Relaxed surfaces of Au2InBi2 (P63/mmc)

Miller indices refer to the conventional cell with roughly a = 4.8 Å, c = 13.4 Å. A slab's termination, or an adsorbate's site, needn't be the most stable one. Unless it was free, the lattice is the bulk crystal's, which may come from another functional.

A (10-10) slab (8 Au, 8 Bi and 4 In atoms), relaxed in RPBE with the first 10 atoms held:
20
Lattice="4.8729 0 0 0 13.6083 0 0 0 22.9002" pbc="T T F"
Bi 0 1.037 10.043
Bi 0 5.767 10.043
Au 0 8.811 10.043
Au 0 11.602 10.043
In 2.436 3.402 11.45
In 2.436 10.206 11.45
Au 0 2.007 12.857
Au 0 4.798 12.857
Bi 0 7.841 12.857
Bi 0 12.572 12.857
In 0 3.402 7.509
Au 2.436 2.008 8.587
Au 2.436 4.797 8.587
Bi 2.436 7.728 8.642
Bi 2.436 12.685 8.642
Bi 2.436 0.923 14.258
Bi 2.436 5.881 14.258
Au 2.436 8.812 14.313
Au 2.436 11.601 14.313
In 0 10.206 15.391

A (10-10) slab (8 Au, 8 Bi and 4 In atoms), relaxed in RPBE with the first 11 atoms held:
20
Lattice="4.8729 0 0 0 13.6083 0 0 0 22.9002" pbc="T T F"
In 0 3.402 6.259
Au 2.436 2.008 7.337
Au 2.436 4.797 7.337
Bi 2.436 7.728 7.392
Bi 2.436 12.685 7.392
Bi 0 1.037 8.793
Bi 0 5.767 8.793
Au 0 8.811 8.793
Au 0 11.602 8.793
In 2.436 3.402 10.2
In 2.436 10.206 10.2
Au 0 2.023 11.719
Au 0 4.781 11.719
Bi 0 7.728 11.761
Bi 0 12.685 11.761
Bi 2.436 0.961 13.139
Bi 2.436 5.843 13.139
Au 2.436 8.809 13.129
Au 2.436 11.604 13.129
In 0 10.206 14.178

A (10-10) slab with H added as an adsorbate (16 Au, 16 Bi, 1 H and 8 In atoms), relaxed in RPBE with the first 22 atoms held:
41
Lattice="9.7459 0 0 0 13.6083 0 0 0 22.9002" pbc="T T F"
In 0 3.402 6.259
In 4.873 3.402 6.259
Au 2.436 2.008 7.337
Au 7.309 2.008 7.337
Au 2.436 4.797 7.337
Au 7.309 4.797 7.337
Bi 2.436 7.728 7.392
Bi 7.309 7.728 7.392
Bi 2.436 12.685 7.392
Bi 7.309 12.685 7.392
Bi 0 1.037 8.793
Bi 4.873 1.037 8.793
Bi 0 5.767 8.793
Bi 4.873 5.767 8.793
Au 0 8.811 8.793
Au 4.873 8.811 8.793
Au 0 11.602 8.793
Au 4.873 11.602 8.793
In 2.436 3.402 10.2
In 7.309 3.402 10.2
In 2.436 10.206 10.2
In 7.309 10.206 10.2
Au 4.695 2.023 11.71
Au 9.531 2.04 11.716
Au 0.225 4.77 11.719
Au 5.058 4.787 11.712
Bi 0.111 7.735 11.818
Bi 4.957 7.77 11.781
Bi 4.807 12.646 11.782
Bi 9.653 12.681 11.817
Bi 2.311 0.959 13.131
Bi 7.448 5.845 13.131
Au 7.382 8.804 13.125
Au 2.383 11.605 13.123
Bi 7.16 0.953 13.166
Bi 2.598 5.852 13.168
Au 2.524 8.825 13.169
Au 7.243 11.585 13.166
In 0.01 10.207 14.128
In 4.883 10.209 14.384
H 0.01 10.205 15.888

A (10-10) slab (16 Au, 16 Bi and 8 In atoms), relaxed in RPBE with the first 22 atoms held:
40
Lattice="9.7459 0 0 0 13.6083 0 0 0 22.9002" pbc="T T F"
In 0 3.402 6.259
In 4.873 3.402 6.259
Au 2.436 2.008 7.337
Au 7.309 2.008 7.337
Au 2.436 4.797 7.337
Au 7.309 4.797 7.337
Bi 2.436 7.728 7.392
Bi 7.309 7.728 7.392
Bi 2.436 12.685 7.392
Bi 7.309 12.685 7.392
Bi 0 1.037 8.793
Bi 4.873 1.037 8.793
Bi 0 5.767 8.793
Bi 4.873 5.767 8.793
Au 0 8.811 8.793
Au 4.873 8.811 8.793
Au 0 11.602 8.793
Au 4.873 11.602 8.793
In 2.436 3.402 10.2
In 7.309 3.402 10.2
In 2.436 10.206 10.2
In 7.309 10.206 10.2
Au 4.676 2.033 11.721
Au 9.533 2.039 11.726
Au 0.219 4.77 11.727
Au 5.076 4.776 11.723
Bi 0.085 7.723 11.772
Bi 4.949 7.732 11.771
Bi 4.811 12.684 11.77
Bi 9.675 12.694 11.772
Au 7.368 8.818 13.139
Au 2.394 11.596 13.138
Bi 2.298 0.939 13.157
Bi 7.168 0.942 13.17
Bi 2.587 5.864 13.17
Bi 7.458 5.867 13.157
Au 2.494 8.819 13.155
Au 7.268 11.596 13.154
In 0.008 10.208 14.255
In 4.881 10.208 14.271

A (10-10) slab with OH added as an adsorbate (16 Au, 16 Bi, 1 H, 8 In and 1 O atoms), relaxed in RPBE with the first 22 atoms held:
42
Lattice="9.7459 0 0 0 13.6083 0 0 0 22.9002" pbc="T T F"
In 0 3.402 6.259
In 4.873 3.402 6.259
Au 2.436 2.008 7.337
Au 7.309 2.008 7.337
Au 2.436 4.797 7.337
Au 7.309 4.797 7.337
Bi 2.436 7.728 7.392
Bi 7.309 7.728 7.392
Bi 2.436 12.685 7.392
Bi 7.309 12.685 7.392
Bi 0 1.037 8.793
Bi 4.873 1.037 8.793
Bi 0 5.767 8.793
Bi 4.873 5.767 8.793
Au 0 8.811 8.793
Au 4.873 8.811 8.793
Au 0 11.602 8.793
Au 4.873 11.602 8.793
In 2.436 3.402 10.2
In 7.309 3.402 10.2
In 2.436 10.206 10.2
In 7.309 10.206 10.2
Au 4.897 2.063 11.651
Au 9.721 2.063 11.651
Au 4.967 4.849 11.697
Au 9.652 4.849 11.697
Bi 5.015 7.786 11.825
Bi 9.603 7.786 11.825
Bi 5.244 12.662 11.894
Bi 9.375 12.662 11.894
Au 2.436 11.788 12.616
Au 2.436 8.854 12.789
Bi 2.436 1.04 12.911
Bi 2.436 5.899 12.977
Bi 7.309 1.194 13.192
Bi 7.309 5.691 13.295
Au 7.309 8.617 13.525
Au 7.309 11.352 13.664
In 0.472 10.326 14.461
In 4.401 10.326 14.461
O 2.436 10.491 15.733
H 2.436 10.737 16.677

A (10-10) slab with O added as an adsorbate (16 Au, 16 Bi, 8 In and 1 O atoms), relaxed in RPBE with the first 22 atoms held:
41
Lattice="9.7459 0 0 0 13.6083 0 0 0 22.9002" pbc="T T F"
In 0 3.402 6.259
In 4.873 3.402 6.259
Au 2.436 2.008 7.337
Au 7.309 2.008 7.337
Au 2.436 4.797 7.337
Au 7.309 4.797 7.337
Bi 2.436 7.728 7.392
Bi 7.309 7.728 7.392
Bi 2.436 12.685 7.392
Bi 7.309 12.685 7.392
Bi 0 1.037 8.793
Bi 4.873 1.037 8.793
Bi 0 5.767 8.793
Bi 4.873 5.767 8.793
Au 0 8.811 8.793
Au 4.873 8.811 8.793
Au 0 11.602 8.793
Au 4.873 11.602 8.793
In 2.436 3.402 10.2
In 7.309 3.402 10.2
In 2.436 10.206 10.2
In 7.309 10.206 10.2
Au 0.116 1.979 11.673
Au 4.992 1.999 11.687
Au 4.811 4.777 11.664
Au 9.696 4.759 11.683
Bi 0.086 7.69 11.782
Bi 4.815 7.701 11.781
Bi 0.211 12.667 11.793
Bi 4.88 12.679 11.795
Au 7.409 11.606 12.917
Au 7.348 8.784 12.96
Bi 7.422 0.928 13.069
Bi 7.279 5.829 13.074
Au 2.455 8.758 13.122
Au 2.552 11.619 13.202
Bi 2.548 1.534 13.293
Bi 2.405 5.253 13.294
In 0.019 10.182 14.161
In 4.988 10.18 14.162
O 2.469 3.391 14.351

A (10-10) slab with O2H added as an adsorbate (16 Au, 16 Bi, 1 H, 8 In and 2 O atoms), relaxed in RPBE with the first 22 atoms held:
43
Lattice="9.7459 0 0 0 13.6083 0 0 0 22.9002" pbc="T T F"
In 0 3.402 6.259
In 4.873 3.402 6.259
Au 2.436 2.008 7.337
Au 7.309 2.008 7.337
Au 2.436 4.797 7.337
Au 7.309 4.797 7.337
Bi 2.436 7.728 7.392
Bi 7.309 7.728 7.392
Bi 2.436 12.685 7.392
Bi 7.309 12.685 7.392
Bi 0 1.037 8.793
Bi 4.873 1.037 8.793
Bi 0 5.767 8.793
Bi 4.873 5.767 8.793
Au 0 8.811 8.793
Au 4.873 8.811 8.793
Au 0 11.602 8.793
Au 4.873 11.602 8.793
In 2.436 3.402 10.2
In 7.309 3.402 10.2
In 2.436 10.206 10.2
In 7.309 10.206 10.2
Au 4.568 2.145 11.573
Au 0.287 4.782 11.678
Bi 0.056 12.713 11.739
Au 9.595 2.02 11.765
Bi 9.652 7.792 11.766
Bi 5.381 12.818 11.834
Bi 4.804 6.819 12.06
Au 5.991 4.294 12.624
Au 2.728 11.761 12.726
Au 2.424 8.965 12.952
Au 7.666 11.16 12.981
Bi 2.39 0.996 13.095
Au 6.995 8.473 13.141
Bi 7.049 1.609 13.195
Bi 2.094 6.192 13.606
Bi 8.02 5.884 13.785
In 4.876 10.172 13.901
In 0.365 10.435 14.453
O 4.892 10.388 16.013
O 3.544 10.734 16.511
H 3.401 9.984 17.119

A (10-10) slab (16 Au, 16 Bi and 8 In atoms), relaxed in RPBE with the first 22 atoms held:
40
Lattice="9.7459 0 0 0 13.6083 0 0 0 22.9002" pbc="T T F"
In 0 3.402 6.259
In 4.873 3.402 6.259
Au 2.436 2.008 7.337
Au 7.309 2.008 7.337
Au 2.436 4.797 7.337
Au 7.309 4.797 7.337
Bi 2.436 7.728 7.392
Bi 7.309 7.728 7.392
Bi 2.436 12.685 7.392
Bi 7.309 12.685 7.392
Bi 0 1.037 8.793
Bi 4.873 1.037 8.793
Bi 0 5.767 8.793
Bi 4.873 5.767 8.793
Au 0 8.811 8.793
Au 4.873 8.811 8.793
Au 0 11.602 8.793
Au 4.873 11.602 8.793
In 2.436 3.402 10.2
In 7.309 3.402 10.2
In 2.436 10.206 10.2
In 7.309 10.206 10.2
Au 4.579 2.238 11.614
Au 0.386 4.77 11.725
Bi 9.683 7.733 11.749
Au 9.575 2.023 11.765
Bi 9.745 12.713 11.774
Bi 5.285 12.899 11.779
Bi 5.065 6.818 12.038
Au 6.14 4.271 12.699
Au 2.682 11.753 12.738
Au 7.484 11.22 12.948
Au 2.318 8.974 12.987
Bi 2.39 1 13.102
Bi 7.063 1.543 13.249
Bi 2.347 6.172 13.491
Au 7.248 8.452 13.453
In 4.894 10 13.608
Bi 8.178 5.807 13.903
In 0.066 10.223 14.381

A (10-10) slab with CO2H added as an adsorbate (16 Au, 16 Bi, 1 C, 1 H, 8 In and 2 O atoms), relaxed in RPBE with the first 22 atoms held:
44
Lattice="9.7459 0 0 0 13.6083 0 0 0 22.9002" pbc="T T F"
In 0 3.402 6.259
In 4.873 3.402 6.259
Au 2.436 2.008 7.337
Au 7.309 2.008 7.337
Au 2.436 4.797 7.337
Au 7.309 4.797 7.337
Bi 2.436 7.728 7.392
Bi 7.309 7.728 7.392
Bi 2.436 12.685 7.392
Bi 7.309 12.685 7.392
Bi 0 1.037 8.793
Bi 4.873 1.037 8.793
Bi 0 5.767 8.793
Bi 4.873 5.767 8.793
Au 0 8.811 8.793
Au 4.873 8.811 8.793
Au 0 11.602 8.793
Au 4.873 11.602 8.793
In 2.436 3.402 10.2
In 7.309 3.402 10.2
In 2.436 10.206 10.2
In 7.309 10.206 10.2
Au 0.228 2.242 11.681
Au 5.004 2.159 11.658
Au 4.589 4.918 11.717
Au 9.304 4.89 11.722
Bi 4.637 12.756 11.732
Bi 9.429 12.978 11.745
Bi 0.021 7.757 11.83
Bi 4.233 7.848 11.979
Au 2.129 11.509 12.845
Au 7.008 8.87 12.851
Bi 2.429 0.975 13.149
Bi 6.98 6.007 13.08
Bi 2.123 5.527 13.184
Bi 7.167 0.985 13.281
Au 6.958 11.672 13.309
In 9.455 10.297 13.759
In 4.568 10.35 14.24
Au 2.525 8.307 14.279
C 1.313 8.756 15.942
O 0.284 9.474 15.932
O 1.687 8.231 17.135
H 1.032 8.539 17.803
